Relaxed structures: amorphous Ta50Ti37Hf13

A learned potential made each cell by melting and quenching, and DFT then relaxed it at 0 K.

A cell of the glass, with its volume free (13 Hf, 50 Ta and 37 Ti atoms), relaxed in r2SCAN:
100
Lattice="12.2911 0 0 0 12.2911 0 0 0 12.2911" pbc="T T T"
Ti 10.278 9.855 0.045
Ti 11.488 5.317 0.14
Ti 4.339 8.546 0.232
Ti 7.917 11.856 0.174
Ti 10.551 0.445 0.275
Ti 0.674 2.182 0.505
Ti 5.98 3.889 0.648
Ta 7.197 9.316 0.673
Ti 8.836 4.455 0.927
Ta 6.836 6.603 0.896
Ti 3.215 1.087 1.281
Ta 5.139 11.208 1.269
Ti 11.433 7.507 1.391
Ta 1.601 4.874 1.526
Ta 6.13 1.43 1.98
Hf 4.283 6.062 1.95
Ti 2.2 10.948 2.007
Ta 12.089 9.902 2.099
Hf 8.945 1.844 2.266
Hf 11.323 3.45 2.384
Ti 1.784 7.605 2.421
Ta 9.577 11.29 2.477
Ti 9.093 8.689 2.576
Ta 12.147 0.409 2.733
Ta 9.539 6.142 2.98
Hf 4.102 9.237 3.018
Ta 4.402 3.209 3.127
Ti 6.925 4.822 3.116
Ti 6.517 7.968 3.345
Ti 1.634 2.478 3.365
Ti 6.874 11.262 3.402
Ti 0.012 5.716 3.691
Hf 4.142 0.118 3.862
Ta 2.633 5.013 4.105
Ta 11.185 8.108 4.402
Ta 9.112 3.898 4.519
Ti 1.661 9.695 4.46
Ta 6.692 2.203 4.609
Ta 8.923 0.372 4.772
Ta 4.133 7.201 4.79
Ta 11.141 10.901 4.904
Hf 11.282 2.042 5.144
Ta 1.286 0.302 5.22
Ta 8.413 9.869 5.191
Ti 5.71 4.814 5.394
Hf 8.169 6.971 5.505
Ti 5.463 9.722 5.477
Ta 3.519 2.273 5.702
Ti 1.192 7.05 5.935
Ta 0.993 3.818 5.962
Hf 10.853 5.648 6.337
Ta 6.386 12.135 6.328
Ti 3.408 11.719 6.497
Ti 3.429 5.022 6.652
Ti 3.021 8.873 6.81
Ti 0.499 10.058 6.807
Ta 8.112 4.616 7.003
Ti 8.733 1.675 7.055
Hf 5.688 7.509 7.257
Hf 5.857 2.6 7.386
Ta 11.698 0.251 7.475
Hf 10.39 8.577 7.465
Ta 9.293 11.325 7.472
Ti 1.662 1.809 7.84
Ta 7.373 9.626 7.871
Ti 11.196 3.095 8.087
Ti 0.758 5.372 8.27
Ti 4.799 10.328 8.261
Ti 5.867 5.189 8.592
Ta 3.229 6.598 8.632
Ta 8.365 6.935 8.755
Ta 0.888 8.255 8.788
Ta 4.264 0.663 8.851
Ta 3.2 3.818 9.107
Ta 1.821 11.268 9.055
Ta 7.066 0.372 9.179
Ta 8.352 3.104 9.193
Hf 10.445 5.291 9.685
Ta 11.475 10.521 9.683
Ti 9.634 0.449 9.925
Ta 12.206 1.221 10.061
Ta 3.451 8.734 10.053
Ta 5.528 3.061 10.226
Ti 8.663 9.701 10.201
Ta 6.273 7.821 10.33
Ti 11.133 7.864 10.507
Ti 0.784 3.843 10.604
Ta 2.573 1.531 10.735
Ta 5.975 10.535 10.774
Ta 7.536 5.12 10.861
Ta 4.649 5.746 11.196
Hf 1.799 6.556 11.341
Ta 3.332 11.177 11.433
Ta 10.469 3.001 11.458
Ta 5.32 0.933 11.646
Ta 7.894 2.124 11.683
Ta 0.995 9.244 11.726
Ta 9.051 7.296 11.902
Ta 0.72 11.786 12.073
Ti 3.394 3.541 12.233

A cell of the glass, with its volume free (13 Hf, 50 Ta and 37 Ti atoms), relaxed in r2SCAN:
100
Lattice="12.2772 0 0 0 12.2772 0 0 0 12.2772" pbc="T T T"
Ta 4.52 10.469 0.021
Ta 1.76 10.083 0.133
Ta 9.733 0.03 0.264
Ti 4.442 3.043 0.441
Ti 11.887 5.037 0.449
Ti 7.221 10.918 0.419
Ti 6.824 1.316 0.896
Ti 3.516 7.855 1.048
Hf 3.163 0.477 1.086
Ta 10.895 9.858 1.135
Ta 9.32 5.191 1.277
Ti 8.398 8.249 1.398
Ti 11.53 2.04 1.484
Ti 1.774 3.117 1.72
Ta 6.748 4.022 1.717
Ta 6.267 6.666 2.045
Ta 3.951 5.103 2.108
Ta 1.459 6.094 2.101
Ti 9.144 2.582 2.333
Ta 11.092 7.221 2.326
Ti 0.869 11.785 2.409
Ta 1.098 8.894 2.605
Hf 5.932 9.494 2.595
Ta 8.223 11.955 2.732
Ti 3.265 10.302 2.775
Ta 5.433 0.034 2.972
Ta 10.781 11.765 3.185
Ti 4.407 2.67 3.329
Hf 11.545 4.443 3.393
Ta 3.711 7.53 3.683
Ti 7.13 2.132 3.935
Ta 8.331 5.029 3.886
Hf 8.861 9.238 3.879
Ta 0.347 1.933 4.064
Hf 2.922 0.505 4.308
Ta 2.574 4.518 4.536
Ti 5.574 4.972 4.457
Ti 6.63 7.583 4.545
Ta 11.515 9.24 4.634
Ti 9.703 1.418 4.693
Ta 0.967 6.924 4.672
Ti 10.343 6.577 5.045
Ti 7.12 11.573 5.218
Ti 0.522 11.73 5.208
Hf 4.586 10.327 5.358
Ti 2.005 9.258 5.735
Ti 9.833 11.183 5.841
Ta 9.997 3.767 5.908
Ta 5.128 1.418 5.991
Ta 4.316 7.181 6.147
Ta 7.258 3.474 6.347
Ti 1.879 2.234 6.381
Hf 0.404 4.77 6.417
Ta 7.378 6.255 6.517
Ti 9.505 8.518 6.706
Ta 11.251 1.207 6.865
Hf 4.367 4.246 7.015
Hf 6.689 9.218 7.011
Ti 12.219 7.649 7.11
Ta 8.199 0.92 7.186
Ta 2.56 11.74 7.205
Hf 11.95 10.638 7.717
Ta 9.872 5.786 7.875
Ta 2.512 6.509 8.004
Ta 3.774 9.304 8.068
Ta 5.529 11.805 8.064
Ti 11.475 3.45 8.437
Ta 3.586 1.662 8.458
Ta 8.812 10.629 8.452
Ti 6.175 2.299 8.595
Ti 5.406 7.008 8.837
Ta 8.935 2.947 8.946
Ta 1.917 3.859 8.879
Ta 7.031 4.929 8.886
Ti 0.836 0.992 8.961
Ti 8.053 7.853 9.072
Ta 10.746 8.182 9.291
Ta 1.208 8.943 9.396
Ti 10.456 0.567 9.527
Ta 0.277 5.997 9.662
Ti 4.371 4.162 9.909
Ti 6.101 10.001 9.868
Ta 2.864 11.383 10.067
Hf 7.734 0.383 10.273
Ti 10.039 5.059 10.531
Hf 3.394 7.918 10.642
Ta 11.552 10.382 10.732
Ta 5.02 0.863 10.877
Ta 12.184 3.071 10.97
Ta 2.463 2.163 11.096
Ti 8.816 9.733 11.084
Ti 6.872 3.265 11.183
Ta 7.756 6.153 11.423
Hf 0.339 0.33 11.831
Ti 9.483 2.703 11.83
Ta 2.347 5.14 11.773
Ta 5.158 5.694 11.869
Ta 10.221 7.49 11.88
Ta 6.218 8.361 11.914
Ti 0.63 7.694 12.078

A cell of the glass, with its volume free (13 Hf, 50 Ta and 37 Ti atoms), relaxed in r2SCAN:
100
Lattice="12.2813 0 0 0 12.2813 0 0 0 12.2813" pbc="T T T"
Ti 9.22 4.437 0.024
Ti 0.345 9.233 0.147
Ta 10.768 12.03 0.106
Ta 5.108 7.739 0.152
Ti 2.932 9.745 0.286
Ti 11.904 3.928 0.379
Ta 4.498 2.232 0.478
Ta 7.689 6.607 0.603
Ta 0.574 6.557 0.991
Hf 9.886 9.363 1.02
Ta 7.18 9.341 1.34
Ta 7.227 2.632 1.42
Ti 5.157 4.908 1.538
Hf 8.284 12.176 1.477
Ta 2.806 12.074 1.602
Ti 2.118 4.284 1.747
Hf 0.704 1.662 1.798
Ti 9.931 2.321 1.941
Ta 3.059 7.141 1.965
Ti 10.301 5.973 2.199
Ta 0.02 11.174 2.246
Hf 5.44 0.202 2.509
Ti 4.452 9.574 2.524
Ti 5.792 7.204 2.756
Ti 7.73 5.208 2.875
Ti 3.612 2.206 3.239
Ti 11.758 3.789 3.161
Ta 11.444 8.34 3.225
Ti 8.611 7.925 3.321
Ta 1.785 9.437 3.419
Ta 9.673 10.784 3.658
Hf 0.924 6.114 3.945
Ta 6.91 10.455 3.876
Ta 6.244 3.045 3.952
Ta 7.931 0.847 4.118
Hf 4.179 5.19 4.135
Ti 1.909 0.085 4.274
Hf 11.115 1.192 4.353
Ta 9.186 3.606 4.484
Ta 1.669 3.057 4.684
Ta 3.383 7.929 5.02
Ti 4.29 10.745 4.967
Ta 10.183 6.228 5.1
Ta 11.989 10.646 5.078
Ta 6.413 8.093 5.162
Ta 5.299 0.975 5.449
Ti 7.17 5.366 5.518
Ti 0.536 8.053 5.839
Ti 11.679 3.866 5.897
Ti 9.576 8.947 5.905
Ta 2.243 5.333 6.328
Ti 4.482 3.5 6.448
Ta 9.94 11.932 6.517
Hf 7.923 2.21 6.624
Ti 2.031 10.398 6.577
Hf 7.113 11.348 6.637
Ti 2.888 1.416 6.71
Ti 0.42 0.537 6.837
Ta 4.804 6.458 6.857
Ta 9.169 4.924 7.407
Ti 5.247 9.147 7.394
Ta 12.153 5.96 7.517
Ta 7.492 7.452 7.692
Ta 11.82 9.638 7.772
Ti 10.669 2.239 7.896
Ta 2.561 7.968 7.987
Ti 4.072 11.492 7.971
Ta 1.1 3.327 8.197
Ta 5.857 1.327 8.343
Hf 6.291 4.443 8.325
Ta 8.966 9.984 8.458
Ti 10.088 7.441 8.56
Ta 8.583 0.451 8.986
Ta 2.95 5.408 8.963
Ti 1.691 0.825 9.231
Ti 11.265 11.965 9.318
Ta 8.396 3.124 9.475
Ta 6.35 10.908 9.476
Ta 10.813 4.705 9.649
Hf 3.97 2.787 9.706
Ta 0.308 7.539 9.742
Ta 1.58 10.142 9.738
Hf 5.33 6.834 9.778
Ta 8.177 5.913 10.091
Ti 4.223 9.481 10.105
Ta 11.695 2.126 10.547
Ti 10.943 9.682 10.507
Ta 7.62 8.604 10.697
Ti 0.982 5.029 10.809
Ta 3.801 12.253 10.878
Ta 2.582 7.414 11.149
Ta 6.559 1.076 11.186
Ti 8.495 11.083 11.251
Ta 6.436 4.037 11.405
Ta 1.994 2.448 11.572
Ti 9.111 1.836 11.699
Hf 10.487 6.926 11.66
Ta 0.963 12.017 11.67
Ti 3.633 4.981 11.758
Ti 5.641 10.83 12.23
